Relaxed structures from a DFT study of SiBr4 adsorbed on fluorinated α-Al2O3(0001), with 15.3 bridging F per nm²

They can include metastable forms and reference structures, such as a clean host or a free molecule. Learned potentials proposed many of the starting structures, and made any amorphous part.

A slab (Al42Br4F42O42Si), relaxed in r2SCAN+rVV10 with the first 28 atoms held:
131
Lattice="12.5758 0 0 -6.2879 10.891 0 0 0 27" pbc="T T F"
F 10.91 0.639 5
F 1.387 1.123 5.001
F 3.873 1.349 5.001
F 6.419 2.195 5.001
F 9.472 2.679 5
F -0.618 2.905 5
F 1.928 3.751 5
F 4.981 4.235 5
F 7.466 4.461 5
F -2.563 5.307 5
F 0.489 5.791 5
F 2.975 6.017 5
F 5.521 6.863 5
F -4.002 7.347 5
F -1.516 7.573 5
F 1.03 8.419 5.001
F 4.082 8.903 5
F 6.568 9.129 5
F -3.462 9.975 5
F -0.409 10.459 5
F 2.077 10.684 5
Al 5.391 1.038 5.824
Al 0.899 2.593 5.824
Al 8.984 4.149 5.824
Al 4.492 5.705 5.824
Al 0.001 7.261 5.824
Al -4.49 8.817 5.824
Al 3.594 10.373 5.824
Al 2.696 0.519 6.153
Al 10.78 2.075 6.152
Al 6.289 3.631 6.153
Al 1.797 5.186 6.152
Al -2.694 6.742 6.152
Al 5.391 8.298 6.152
Al 0.899 9.854 6.153
O 4.28 0.076 7.066
O 6.778 0.556 7.066
O 9.605 0.924 7.066
O -0.212 1.632 7.066
O 2.287 2.112 7.066
O 5.114 2.48 7.066
O 7.873 3.188 7.066
O 10.371 3.668 7.066
O 0.622 4.036 7.066
O 3.382 4.744 7.066
O 5.88 5.224 7.066
O 8.707 5.591 7.066
O -1.11 6.3 7.066
O 1.388 6.78 7.066
O 4.215 7.148 7.066
O 6.975 7.855 7.066
O -3.103 8.335 7.066
O -0.276 8.703 7.066
O 2.483 9.412 7.066
O 4.981 9.891 7.066
O -4.767 10.259 7.066
Al 0.001 0 7.88
Al 8.085 1.556 7.88
Al 3.594 3.112 7.883
Al -0.898 4.668 7.882
Al 7.187 6.223 7.882
Al 2.696 7.779 7.88
Al -1.796 9.336 7.882
Al 5.391 1.038 8.426
Al 0.899 2.594 8.425
Al 8.984 4.149 8.426
Al 4.492 5.704 8.426
Al 0 7.261 8.425
Al -4.491 8.816 8.425
Al 3.594 10.373 8.425
O 8.362 0.113 9.24
O 11.188 0.483 9.242
O 1.112 0.961 9.239
O 3.87 1.669 9.241
O 6.698 2.038 9.242
O 9.198 2.518 9.242
O -0.621 3.225 9.242
O 2.205 3.594 9.242
O 4.705 4.072 9.242
O 7.463 4.78 9.243
O -2.285 5.15 9.243
O 0.214 5.629 9.242
O 2.971 6.337 9.24
O 5.799 6.706 9.242
O 8.299 7.184 9.243
O -1.519 7.892 9.243
O 1.308 8.262 9.241
O 3.808 8.741 9.242
O 6.563 9.447 9.24
O -3.183 9.817 9.24
O -0.684 10.297 9.242
Al 2.695 0.518 10.159
Al 10.781 2.075 10.164
Al 6.288 3.63 10.164
Al 1.797 5.187 10.16
Al -2.694 6.743 10.164
Al 5.391 8.298 10.162
Al 0.9 9.854 10.161
Al -0.001 0 10.473
Al 8.087 1.558 10.474
Al 3.593 3.111 10.48
Al -0.897 4.668 10.478
Al 7.187 6.223 10.478
Al 2.696 7.78 10.475
Al -1.796 9.336 10.479
F 7.062 0.4 11.309
F 9.601 1.243 11.311
F -0.483 1.467 11.311
F 2.56 1.954 11.308
F 5.109 2.795 11.309
F 7.599 3.023 11.312
F -1.925 3.512 11.312
F 0.619 4.355 11.311
F 3.111 4.588 11.304
F 6.157 5.068 11.312
F 8.702 5.911 11.312
F -1.383 6.136 11.312
F 1.667 6.625 11.31
F 4.21 7.466 11.311
F 6.701 7.692 11.312
F -2.825 8.181 11.312
F -0.28 9.025 11.313
F 2.21 9.248 11.311
F 5.261 9.736 11.311
F -4.773 10.57 11.301
F -2.283 10.806 11.308
Br 5.745 0.774 14.266
Br 3.348 3.43 14.414
Br 2.26 0.017 14.542
Si 3.84 1.416 15.139
Br 4.002 1.452 17.326
